Relaxed structures: amorphous SiO2/HfO2 with an oxide layer of 75% Mo and 25% Sm

Each slab has the added oxide between SiO2 below and HfO2 above. Learned potentials melted, quenched and relaxed it. DFT then relaxed only its middle, for up to 12 steps.

A slab (Hf24Mo6O117Si24Sm2), relaxed in r2SCAN:
173
Lattice="10.5 0 0 0 10.5 0 0 0 30" pbc="T T F"
O 6.674 5.241 5.026
O 9.338 4.465 5.166
O 5.724 2.921 5.27
O 8.583 6.984 5.255
O 5.652 0.36 5.399
O 0.932 2.723 5.542
O 3.814 4.537 5.481
O 0.122 8.522 5.497
O 7.84 9.416 5.493
O 5.369 8.294 5.645
O 1.144 0.239 5.74
Si 5.435 4.437 5.724
Si 8.158 5.497 5.655
O 3.397 1.702 5.833
O 3.029 6.829 5.862
Si 9.041 8.372 5.911
Si 5.002 1.686 6.016
Si 0.051 3.935 6.12
Si 6.322 9.556 6.059
Si 1.845 1.586 6.242
O 1.177 5.092 6.342
Si 1.333 9.261 6.344
Si 2.759 5.348 6.443
O 2.973 9.179 6.387
Si 4.019 7.942 6.477
O 5.596 4.886 7.286
O 8.157 5.403 7.283
O 9.838 3.473 7.515
O 8.956 8.503 7.533
O 5.412 1.902 7.561
O 6.14 9.698 7.677
O 1.737 1.59 7.862
O 4.577 7.365 7.914
O 0.969 8.95 7.9
O 3.217 5.222 8.026
Si 8.679 4.283 8.333
Si 4.744 5.787 8.339
Si 9.995 9.21 8.546
O 9.903 0.354 8.595
O 7.448 3.324 8.791
Si 6.172 2.326 8.922
Si 0.845 1.041 9.064
Si 6.095 9.996 9.269
O 6.737 0.956 9.529
O 9.287 4.938 9.681
O 4.518 9.945 9.688
O 1.814 0.001 9.839
O 4.986 2.797 9.929
O 5.202 5.703 9.863
O 0.644 2.312 10.01
O 9.667 8.734 10.056
O 7.076 9.109 10.208
Si 3.128 9.911 10.544
O 2.814 8.38 10.988
Si 8.483 9.289 11.058
Si 9.643 4.532 11.21
Si 1.268 2.788 11.435
O 8.855 0.354 11.487
O 2.87 2.814 11.537
Si 4.498 2.804 11.478
O 0.72 4.317 11.52
Si 5.093 5.662 11.477
O 8.845 3.149 11.581
O 3.298 0.188 11.936
O 6.401 6.446 12.042
O 5.091 4.185 12.06
O 9.261 5.823 12.144
O 3.809 6.351 12.119
Si 9.28 1.719 12.286
O 5.196 1.715 12.44
Si 3.38 7.866 12.415
O 8.342 8.447 12.415
O 0.42 1.858 12.486
O 4.602 8.761 12.992
Mo 7.801 6.277 13.206
Mo 4.609 0.163 13.39
O 2.272 7.81 13.602
O 8.545 1.638 13.721
O 7.578 4.75 13.923
O 0.012 9.572 13.972
O 6.206 10.495 14.17
Sm 8.216 9.576 14.469
O 3.546 0.535 14.633
O 7.703 7.309 14.615
Mo 1.034 8.442 14.812
O 10.484 7.149 15.258
Hf 8.269 2.435 15.572
O 9.855 3.783 15.757
O 8.848 0.629 16.106
O 6.496 3.052 16.25
O 1.47 9.335 16.274
O 4.753 8.757 16.495
O 5.146 5.894 16.731
O 2.699 6.905 16.84
O 8.856 8.576 16.766
O 7.75 5.782 16.935
O 0.803 2.1 17.247
Mo 8.959 6.934 17.447
Mo 4.424 7.406 17.444
Mo 10.435 3.574 17.47
O 10.394 5.758 17.476
O 8.739 2.693 17.637
Hf 6.158 4.393 17.581
Sm 10.366 10.35 17.581
O 1.696 4.29 18.39
Hf 1.647 6.46 18.467
O 5.637 7.583 18.849
O 0.372 8.056 18.795
O 4.617 4.001 18.967
O 8.397 7.197 19.078
O 3.266 7.496 19.19
O 6.758 0.936 19.339
O 9.811 3.876 19.286
O 7.123 4.095 19.33
O 2.13 1.177 19.371
O 9.773 0.839 19.519
Hf 2.887 2.923 19.572
Hf 8.169 2.313 19.765
O 1.254 6.132 20.501
Hf 4.734 7.661 20.706
Hf 5.652 0.578 20.924
Hf 0.69 1.074 20.87
Hf 5.663 4.224 20.861
Hf 0.457 8.083 20.905
O 6.524 9.132 20.918
O 1.541 3.063 21.015
Hf 0.11 4.526 20.964
O 6.453 6.175 21.006
Hf 7.774 7.634 20.961
O 4.207 2.448 21.126
O 1.381 9.713 21.115
O 6.758 2.489 21.307
O 9.253 9.048 21.321
O 4.151 9.571 21.319
O 9.495 2.558 21.404
O 4.046 5.856 21.371
O 9.307 6.126 21.416
O 0.089 0.74 23.005
O 5.337 0.732 23.001
O 0.082 4.249 23.002
O 5.331 4.235 22.996
O 5.338 7.73 23.003
O 0.09 7.754 23.012
O 2.808 0.738 23.197
O 8.058 0.739 23.201
O 2.802 4.238 23.189
O 8.054 4.244 23.195
O 2.808 7.741 23.2
O 8.06 7.743 23.207
Hf 3.918 2.489 23.477
Hf 9.167 2.493 23.482
Hf 3.922 5.987 23.479
Hf 9.172 5.993 23.491
Hf 3.923 9.489 23.484
Hf 9.176 9.493 23.496
Hf 1.335 0.742 24.59
Hf 6.584 0.736 24.588
Hf 1.334 4.242 24.585
Hf 6.58 4.237 24.584
Hf 1.34 7.743 24.595
Hf 6.585 7.736 24.592
O 0.034 2.501 24.956
O 2.478 2.492 25.007
O 5.283 2.488 24.954
O 7.725 2.49 25.007
O 0.041 5.997 24.965
O 2.484 5.988 25.006
O 5.287 5.981 24.957
O 7.73 5.986 25.016
O 0.04 9.501 24.976
O 2.483 9.493 25.012
O 5.288 9.485 24.962
O 7.73 9.49 25.018

A slab (Hf24Mo6O117Si24Sm2), relaxed in r2SCAN:
173
Lattice="10.5 0 0 0 10.5 0 0 0 30" pbc="T T F"
O 9.456 5.36 5.031
O 4.896 7.964 5.027
O 6.75 5.894 5.052
O 4.37 0.25 5.327
O 0.571 7.324 5.327
O 1.628 4.806 5.413
O 2.514 9.02 5.428
O 4.18 5.397 5.485
Si 5.356 6.507 5.646
O 6.089 2.103 5.794
O 3.513 2.834 5.772
Si 0.357 5.767 5.766
Si 4.083 9.208 5.751
O 0.042 10.028 5.781
Si 8.049 5.33 5.858
Si 1.043 8.726 5.988
Si 4.574 1.642 6.145
Si 3.06 4.377 6.086
O 7.927 3.803 6.366
O 8.487 1.21 6.563
Si 7.349 2.369 6.774
Si 9.803 0.37 6.985
O 8.207 6.273 7.178
O 5.62 6.753 7.228
O 4.476 9.098 7.332
O 0.142 5.611 7.387
O 1.114 8.47 7.58
O 4.504 1.344 7.75
O 0.369 1.413 7.69
O 2.906 4.525 7.709
O 9.441 9.755 8.114
Si 4.758 7.742 8.166
O 6.78 2.412 8.31
Si 9.351 6.058 8.292
O 3.315 7.041 8.332
Si 0.017 8.71 8.738
Si 2.948 5.591 8.919
Si 5.489 1.671 9.002
O 9.673 7.402 9.113
Si 0.368 1.784 9.262
O 8.854 5.032 9.439
O 0.261 3.361 9.602
O 5.505 7.966 9.57
O 1.607 5.826 9.795
O 6.112 0.442 9.883
O 9.535 1.114 9.923
O 4.104 5.17 9.974
O 0.875 9.181 10.009
O 1.653 1.264 10.098
O 4.608 2.45 10.116
Si 9.685 4.176 10.524
O 3.401 8.586 10.926
Si 4.951 8.128 11.085
O 8.716 3.139 11.327
Si 1.828 8.821 11.267
Si 9.144 1.563 11.43
Si 1.333 5.938 11.404
Si 6.363 0.257 11.484
O 10.475 5.089 11.62
Si 4.172 5.313 11.592
Si 1.605 1.16 11.734
Si 4.395 2.447 11.738
O 5.896 9.23 11.832
O 7.91 0.609 11.888
O 4.983 6.704 11.891
O 1.198 7.472 11.89
O 2.863 2.09 12.195
O 4.81 3.955 12.201
O 2.646 5.36 12.159
O 1.815 10.126 12.219
O 5.4 1.291 12.339
O 0.081 1.538 12.254
O 9.976 8.195 13.924
O 7.55 7.029 14.048
O 9.091 3.733 14.437
O 7.286 1.478 14.558
O 3.322 0.134 14.684
O 4.85 2.755 14.797
O 4.939 6.577 14.85
O 5.725 9.396 14.794
Mo 6.268 7.698 15.034
O 0.697 5.713 15.075
Hf 5.292 1.025 15.268
Mo 8.19 2.662 15.541
Mo 9.894 8.893 15.463
O 8.32 9.514 15.612
O 0.734 10.216 15.616
Sm 8.835 5.681 15.726
O 2.413 3.623 15.837
Sm 4.686 4.521 16.144
O 7.168 4.072 16.208
Mo 2.505 10.351 16.216
Mo 1.382 4.895 16.441
O 9.447 1.765 16.503
O 6.953 7.171 16.621
O 10.027 7.502 16.647
O 3.078 8.791 16.638
O 2.952 5.977 16.846
O 3.808 1.069 16.864
O 10.253 4.169 16.928
O 6.474 1.664 16.977
O 1.625 0.507 18.103
O 4.551 3.436 18.148
O 5.12 5.938 18.341
O 8.251 0.553 18.44
O 1.55 3.062 18.421
O 1.089 5.688 18.373
O 8.46 5.827 18.397
O 5.042 8.444 18.386
Hf 10.258 2.089 18.458
O 8.364 2.99 18.518
Hf 3.308 7.265 18.486
O 1.43 8.235 18.533
O 8.486 8.376 18.559
Mo 6.889 1.742 18.758
Hf 3.253 1.971 18.771
Hf 6.754 7.236 18.757
Hf 10.179 7.222 18.836
O 5.13 0.949 18.962
O 6.547 3.302 19.948
Hf 8.422 4.541 19.926
Hf 4.881 4.585 19.856
Hf 1.479 9.775 19.907
Hf 1.45 4.503 19.973
Hf 4.963 9.724 20.016
Hf 8.517 9.763 20.022
O 10.275 0.746 20.124
O 10.191 3.445 20.052
O 3.246 8.685 20.136
O 3.18 5.977 20.185
O 3.22 3.414 20.301
O 6.707 8.677 20.282
O 10.251 8.689 20.334
O 3.075 0.694 20.394
O 6.724 5.894 20.392
O 6.938 0.738 20.466
O 10.148 5.945 20.457
O 1.46 4.824 22.07
O 4.967 4.824 22.072
O 8.461 4.821 22.073
O 1.46 10.073 22.069
O 4.97 10.073 22.071
O 8.461 10.072 22.074
O 1.46 2.097 22.262
O 4.962 2.099 22.264
O 8.459 2.097 22.27
O 1.462 7.348 22.262
O 4.964 7.348 22.265
O 8.463 7.347 22.267
Hf 3.212 0.984 22.553
Hf 6.711 0.981 22.558
Hf 10.21 0.982 22.556
Hf 3.213 6.234 22.553
Hf 6.713 6.232 22.557
Hf 10.211 6.233 22.555
Hf 1.461 3.568 23.651
Hf 4.962 3.568 23.654
Hf 8.461 3.567 23.657
Hf 1.464 8.818 23.652
Hf 4.965 8.818 23.654
Hf 8.464 8.817 23.656
O 3.211 4.86 24.023
O 6.711 4.858 24.03
O 10.21 4.86 24.028
O 3.213 10.111 24.022
O 6.712 10.108 24.032
O 10.212 10.11 24.029
O 3.21 2.42 24.077
O 6.709 2.417 24.084
O 10.212 2.42 24.081
O 3.213 7.67 24.079
O 6.713 7.667 24.083
O 10.215 7.67 24.079

A slab (Hf24Mo6O117Si24Sm2), relaxed in r2SCAN:
173
Lattice="10.5 0 0 0 10.5 0 0 0 30" pbc="T T F"
O 3.771 7.743 5.013
O 9.585 5.311 5.117
O 9.465 2.635 5.239
O 9.933 0.17 5.291
O 1.26 6.575 5.29
O 5.697 9.625 5.294
O 1.648 9.165 5.391
O 7.476 1.032 5.654
Si 2.315 7.725 5.709
O 9.752 8.157 5.67
O 6.062 6.858 5.784
Si 5.131 8.196 5.8
Si 10.224 6.617 5.855
Si 9.016 1.282 6.007
O 4.958 1.707 5.99
Si 9.757 3.975 6.045
Si 0.182 9.459 6.007
Si 6.038 0.501 6.116
O 5.662 4.224 6.358
O 0.708 3.971 6.762
Si 4.71 3.021 6.928
O 3.136 3.356 6.956
Si 5.891 5.716 6.958
O 8.655 4.036 7.233
O 2.402 7.455 7.319
O 9.818 6.382 7.426
O 4.741 8.423 7.371
O 9.345 1.273 7.628
O 0.458 9.829 7.583
O 6.136 0.165 7.676
Si 1.774 3.389 7.827
O 4.539 5.926 7.85
O 7.151 5.95 7.947
Si 8.667 5.42 8.067
Si 3.788 7.325 8.126
O 1.317 1.88 8.258
Si 0.189 0.711 8.416
O 5.104 2.772 8.473
O 1.776 4.274 9.189
O 4.211 10.419 9.196
Si 5.824 10.452 9.196
O 8.936 5.173 9.635
O 3.634 7.869 9.634
O 10.284 0.249 9.925
O 6.42 9.117 9.949
Si 5.695 2.694 9.96
O 6.339 1.203 10.113
O 6.862 3.773 10.208
Si 3.556 9.398 10.252
O 2.109 9.973 10.432
Si 1.186 4.398 10.71
O 10.329 3.508 10.931
O 4.536 2.893 11.056
Mo 8.519 3.996 11.11
O 0.969 5.956 11.056
Si 0.66 10.011 11.09
O 0.36 8.477 11.525
Si 5.982 8.966 11.522
O 4.483 9.61 11.586
O 2.207 3.73 11.763
O 4.309 5.287 11.984
O 2.859 7.524 12.015
O 8.101 2.417 12.123
Si 1.224 7.196 12.088
O 5.663 7.468 12.068
Si 3.762 3.775 12.15
O 8.351 5.157 12.284
O 0.668 0.499 12.351
O 7.085 9.731 12.426
Si 4.229 6.803 12.473
Mo 7.134 1.035 13.05
O 5.517 1.466 13.02
O 0.962 6.859 13.608
O 3.892 3.421 13.732
Si 0.762 0.818 13.919
O 4.158 6.81 14.136
O 0.432 4.172 14.247
O 2.031 1.729 14.317
O 9.911 1.656 14.27
O 7.459 0.907 14.691
O 0.796 9.954 14.756
Si 3.299 2.5 14.95
Mo 9.807 3.248 15.25
O 8.188 3.734 15.159
O 6.965 6.981 15.217
Sm 1.748 5.719 15.256
Mo 5.37 7.461 15.449
O 4.247 1.449 15.699
O 5.264 9.197 15.733
O 2.886 3.614 16.12
O 10.162 5.262 16.41
O 9.494 8.095 16.521
O 1.674 7.467 16.629
Hf 0.719 9.323 16.572
O 10.418 2.643 16.826
O 4.678 6.715 16.892
O 2.689 9.69 17.096
Hf 4.418 0.143 17.184
Mo 9.402 6.545 17.392
O 10.225 0.116 17.64
O 6.512 0.373 17.722
O 7.831 6.214 18.051
Hf 3.129 7.644 18.075
Hf 2.995 3.715 18.176
O 2.543 5.599 18.259
O 3.951 1.583 18.572
Hf 10.147 1.777 18.711
O 4.586 9.06 18.71
O 10.292 6.777 18.907
O 1.342 3.092 19.049
O 8.766 3.29 19.058
O 7.885 8.733 19.166
Mo 7.177 10.319 19.257
O 1.723 8.381 19.382
O 4.434 3.801 19.655
O 8.409 0.94 19.787
O 4.357 6.801 19.865
O 0.642 0.716 20.159
Hf 4.411 1.685 20.548
Sm 8.241 6.878 20.512
O 5.876 10.471 20.511
Hf 1.181 6.683 20.584
Hf 7.995 3.374 20.818
O 6.817 5.073 20.814
Hf 4.613 8.68 20.771
O 10.301 5.231 20.882
O 3.327 10.42 20.912
Hf 1.096 3.643 21.025
Hf 4.714 5.224 20.977
Hf 1.437 9.707 20.979
O 2.512 5.197 21.084
O 6.257 2.432 21.313
O 6.306 7.795 21.439
O 10.278 7.953 21.374
O 2.856 2.533 21.456
O 9.855 2.681 21.467
O 2.767 7.924 21.527
O 1.147 3.929 23.063
O 4.652 3.929 23.056
O 8.151 3.93 23.059
O 1.152 9.18 23.073
O 4.654 9.181 23.073
O 8.155 9.183 23.074
O 1.151 1.403 23.26
O 4.651 1.401 23.259
O 8.151 1.402 23.267
O 1.153 6.654 23.261
O 4.653 6.655 23.256
O 8.152 6.657 23.261
Hf 2.901 2.519 23.543
Hf 6.401 2.517 23.545
Hf 9.9 2.52 23.549
Hf 2.903 7.771 23.554
Hf 6.402 7.772 23.553
Hf 9.903 7.773 23.555
Hf 1.151 5.183 24.647
Hf 4.651 5.182 24.641
Hf 8.15 5.181 24.645
Hf 1.151 10.436 24.655
Hf 4.651 10.436 24.656
Hf 8.151 10.434 24.66
O 2.902 3.89 25.012
O 6.4 3.888 25.014
O 9.898 3.89 25.02
O 2.901 9.142 25.027
O 6.403 9.14 25.029
O 9.904 9.142 25.03
O 2.901 1.086 25.077
O 6.398 1.083 25.081
O 9.902 1.085 25.081
O 2.903 6.33 25.074
O 6.399 6.329 25.074
O 9.901 6.33 25.075

A slab (Hf24Mo6O117Si24Sm2), relaxed in r2SCAN:
173
Lattice="10.5 0 0 0 10.5 0 0 0 30" pbc="T T F"
O 0.125 0.099 5.002
O 0.422 7.996 5.059
O 2.744 9.601 5.209
O 8.546 9.056 5.306
O 8.246 1.367 5.426
Si 1.164 9.407 5.468
O 7.656 3.997 5.611
O 8.871 6.288 5.569
Si 9.131 0.048 5.709
Si 9.46 7.758 5.789
O 6.388 6.367 6.146
O 4.395 0.877 6.159
O 4.925 8.612 6.224
Si 7.702 5.45 6.345
Si 7.792 2.586 6.416
Si 3.871 9.848 6.394
O 3.899 6.18 6.866
Si 5.206 7.167 6.907
O 3.931 3.467 6.97
O 6.352 2.299 7.07
O 1.158 9.436 7.079
Si 4.771 2.083 7.202
O 9.299 10.493 7.338
O 9.624 7.905 7.425
O 8.867 2.793 7.627
Si 3.706 4.853 7.802
Si 10.282 9.322 7.886
O 7.91 5.144 7.951
O 3.472 9.816 7.982
O 2.251 5.004 8.501
O 5.641 7.363 8.472
O 4.45 1.598 8.715
Si 8.786 3.986 8.738
O 4.897 4.898 8.925
O 10.204 4.686 8.977
Si 3.847 0.208 9.27
O 10.398 9.352 9.506
Si 1.158 4.746 9.641
Si 5.364 6.285 9.646
O 2.545 0.579 10.147
O 8.125 3.417 10.067
O 4.899 9.917 10.232
O 1.397 3.319 10.379
O 6.662 6.172 10.605
O 4.098 6.687 10.592
O 1.163 5.901 10.79
Si 10.224 9.477 11.115
O 9.104 0.127 11.43
Si 2.288 0.411 11.744
Si 8.293 3.254 11.66
O 1.175 9.728 11.808
Si 0.959 3.065 11.923
O 9.628 8.204 11.88
Si 4.997 9.817 11.854
O 9.847 3.102 12.061
O 7.467 1.985 12.181
Si 6.814 5.866 12.204
Si 4.144 6.88 12.204
O 6.519 10.143 12.292
O 3.769 0.243 12.412
Si 7.892 0.469 12.449
O 1.583 1.688 12.42
O 7.586 4.483 12.371
Si 1.345 5.814 12.411
O 4.655 8.374 12.463
O 1.578 4.263 12.802
O 5.298 5.893 12.807
O 2.671 6.652 12.836
O 7.767 6.899 12.967
O -0.001 6.238 13.19
Si 9.303 7.342 13.214
O 8.494 0.367 13.99
O 2.116 10.204 14.575
O 9.293 7.945 14.703
O 6.159 8.965 14.778
O 3.346 4.144 14.902
O 6.793 4.202 14.873
Mo 8.67 0.777 15.797
O 3.816 8.192 15.78
O 0.661 4.325 15.884
Mo 2.335 9.2 15.928
O 9.536 2.236 16.113
O 0.945 8.161 16.197
Mo 2.411 4.305 16.292
Mo 5.777 8.336 16.281
O 7.067 1.004 16.427
Mo 6.556 4.714 16.443
O 5.753 6.405 16.356
O 8.372 5.852 16.562
Hf 9.423 7.699 16.657
O 9.401 9.972 16.779
O 5.228 3.658 16.993
O 7.472 8.348 16.993
O 2.709 5.861 17.115
Sm 4.576 1.416 17.272
Hf 9.686 4.486 17.337
O 2.589 10.28 17.349
O 2.646 2.856 17.396
O 5.308 9.698 17.409
O 7.768 3.579 17.491
O 0.07 6.309 17.715
O 0.442 4.024 18.877
Hf 1.818 6.591 18.894
Sm 7.337 9.925 18.932
O 6.044 1.495 18.969
O 0.733 8.458 19.034
O 6.087 7.709 19.231
O 8.59 7.771 19.247
O 3.229 8.112 19.247
O 0.924 1.152 19.259
O 3.487 1.218 19.306
O 8.634 1.375 19.254
O 6.146 5.019 19.284
O 8.6 4.954 19.381
Hf 7.401 2.996 19.509
O 2.994 4.776 19.488
Hf 2.082 9.957 19.535
Hf 2.079 2.864 19.559
Mo 7.273 6.448 19.912
O 0.691 6.352 20.595
Hf 10.009 1.151 20.745
Hf 4.652 8.217 20.741
Hf 10.028 8.236 20.728
O 5.867 9.937 20.657
Hf 4.889 1.219 20.766
Hf 10.097 4.624 20.793
Hf 4.579 4.717 20.77
O 5.933 3.028 20.937
O 0.732 2.939 21.112
O 0.725 9.918 21.071
O 8.716 9.88 21.08
O 3.442 2.942 21.207
O 8.667 3.015 21.195
O 3.41 9.91 21.186
O 3.619 6.48 21.285
O 6.186 6.47 21.345
O 8.69 6.472 21.297
O 4.598 1.199 22.883
O 9.85 1.2 22.895
O 4.598 4.706 22.888
O 9.849 4.702 22.896
O 4.597 8.198 22.885
O 9.851 8.197 22.895
O 2.071 1.198 23.081
O 7.323 1.2 23.085
O 2.068 4.702 23.075
O 7.324 4.7 23.085
O 2.068 8.196 23.081
O 7.322 8.2 23.087
Hf 8.44 2.95 23.375
Hf 3.187 2.951 23.363
Hf 3.188 6.45 23.368
Hf 8.44 6.452 23.379
Hf 3.186 9.948 23.365
Hf 8.438 9.95 23.377
Hf 0.605 1.198 24.476
Hf 5.848 1.198 24.47
Hf 0.606 4.699 24.477
Hf 5.852 4.7 24.473
Hf 0.603 8.197 24.479
Hf 5.848 8.199 24.474
O 9.81 2.95 24.85
O 4.555 2.951 24.837
O 4.554 6.458 24.846
O 4.555 9.951 24.838
O 9.811 9.951 24.848
O 6.997 2.95 24.897
O 1.753 2.952 24.892
O 1.752 6.445 24.899
O 6.996 6.448 24.901
O 9.807 6.455 24.856
O 1.753 9.946 24.898
O 6.997 9.95 24.901

A slab (Hf24Mo6O117Si24Sm2), relaxed in r2SCAN:
173
Lattice="10.5 0 0 0 10.5 0 0 0 30" pbc="T T F"
O 7.008 1.477 5.087
O 7.602 4.289 5.12
O 7.91 9.407 5.172
O 3.692 1.853 5.287
O 8.846 6.849 5.346
O 3.615 4.779 5.388
O 2.352 7.379 5.463
O 5.194 10.15 5.491
O 0.074 8.82 5.696
Si 6.789 10.482 5.732
O 2.514 9.981 5.789
Si 7.038 2.917 5.857
Si 9.007 8.393 5.898
Si 3.836 0.393 6.041
Si 3.943 3.288 6.042
Si 7.943 5.652 5.992
Si 2.973 6.073 6.21
Si 1.629 8.667 6.184
O 6.534 6.389 6.305
O 5.534 3.272 6.398
O 8.116 2.613 7.023
O 1.665 5.462 6.961
O 4.109 6.675 7.216
O 2.869 3.189 7.272
O 8.678 5.124 7.357
O 6.96 10.434 7.352
O 8.649 8.45 7.497
O 3.984 0.674 7.647
O 0.127 3.354 7.575
Si 5.672 6.67 7.636
Si 1.584 4.051 7.74
O 1.655 8.47 7.81
Si 9.042 3.619 7.871
O 6.181 8.06 8.332
Si 7.398 9.168 8.273
O 5.913 5.393 8.604
Si 3.732 0.322 9.213
O 1.921 4.442 9.312
Si 1.452 8.872 9.356
O 8.74 3.785 9.452
O 2.21 10.306 9.462
O 7.479 9.534 9.837
O 10.411 8.794 9.902
O 4.876 9.869 9.871
O 3.855 1.661 10.043
Si 5.708 5.036 10.157
O 9.593 6.311 10.244
O 2.322 7.867 10.282
O 5.617 3.454 10.399
O 4.216 5.639 10.45
Si 8.69 5.001 10.537
Si 2.768 4.85 10.641
Si 6.168 9.557 10.815
O 7.136 5.495 10.874
Si 4.41 2.665 11.135
Si 9.757 7.768 11.058
O 3.129 3.549 11.502
O 1.902 5.724 11.666
Si 1.961 7.32 11.769
O 5.606 8.287 11.763
O 6.549 0.18 11.919
O 9.306 4.272 11.854
O 8.417 7.976 11.87
O 0.472 7.756 12.174
O 4.962 2.116 12.525
O 3.089 7.845 12.802
Si 4.493 8.579 12.964
Si 5.552 0.75 13.074
O 4.322 10.168 13.149
O 5.598 5.114 13.288
Sm 7.236 6.805 13.419
Mo 9.389 3.862 13.655
O 8.319 2.497 13.996
O 0.466 3.556 14.192
O 5.29 8.052 14.294
O 8.75 5.319 14.402
O 6.22 0.97 14.51
O 3.69 3.247 14.592
Si 4.913 4.43 14.558
O 8.714 8.294 14.958
O 6.087 3.662 15.449
O 4.153 5.563 15.462
O 6.7 6.483 15.744
Mo 7.293 1.929 15.796
O 8.579 0.581 15.92
O 1.69 1.58 15.938
Mo 2.747 2.872 16.146
Mo 5.092 7.428 16.123
Mo 9.023 9.309 16.338
O 3.328 7.604 16.438
O 8.257 3.24 16.508
O 1.872 4.378 16.737
Hf 6.981 4.871 17.037
O 6.288 1.58 17.172
O 0.095 9.154 17.216
O 5.505 8.652 17.28
O 3.886 2.467 17.438
Hf 3.021 5.867 17.526
O 5.18 5.946 17.589
O 7.972 8.875 17.581
O 8.423 5.577 17.973
O 1.637 6.739 18.636
O 6.293 3.894 18.919
Sm 10.343 5.375 19.024
O 4.004 0.165 19.145
Hf 5.31 1.813 19.127
O 3.53 4.57 19.062
O 6.482 0.173 19.193
O 1.203 0.6 19.214
O 9.232 3.222 19.248
O 1.191 3.317 19.191
O 9.292 0.502 19.29
O 3.985 7.315 19.337
Hf 10.414 9.231 19.329
O 6.513 7.274 19.391
O 9.524 7.479 19.424
Hf 5.341 8.981 19.56
Hf 5.291 5.645 19.691
Mo 0.072 1.995 19.851
O 1.514 8.955 20.526
Hf 2.713 0.257 20.664
Hf 7.814 3.781 20.707
Hf 2.558 3.867 20.732
Hf 2.497 7.16 20.667
Hf 8.001 7.265 20.741
Hf 7.808 0.274 20.758
O 3.9 2.127 20.832
O 6.672 2.075 20.758
O 1.404 5.488 20.933
O 6.722 5.439 21.079
O 9.185 5.432 21.103
O 6.749 9.042 21.061
O 3.989 9.124 21.196
O 9.269 9.199 21.167
O 1.284 2.022 21.265
O 9.239 2 21.28
O 3.963 5.53 21.271
O 2.834 3.799 22.847
O 8.084 3.788 22.847
O 2.834 0.305 22.854
O 8.083 0.287 22.853
O 2.833 7.307 22.85
O 8.083 7.291 22.851
O 0.113 0.298 23.049
O 5.363 0.296 23.046
O 0.113 3.795 23.049
O 5.363 3.795 23.043
O 5.363 7.299 23.045
O 0.111 7.3 23.05
Hf 4.247 2.046 23.332
Hf 9.499 2.045 23.334
Hf 4.251 5.547 23.328
Hf 9.501 5.544 23.334
Hf 4.246 9.048 23.335
Hf 9.497 9.047 23.337
Hf 1.583 0.3 24.44
Hf 6.832 0.291 24.437
Hf 1.588 3.798 24.435
Hf 6.836 3.79 24.433
Hf 1.585 7.301 24.437
Hf 6.834 7.291 24.436
O 8.128 2.039 24.805
O 2.881 2.054 24.809
O 8.133 5.535 24.806
O 2.884 5.551 24.801
O 8.128 9.036 24.811
O 2.879 9.052 24.81
O 0.438 2.05 24.865
O 5.687 2.044 24.86
O 0.443 5.55 24.86
O 5.69 5.544 24.857
O 5.686 9.044 24.863
O 0.436 9.053 24.866
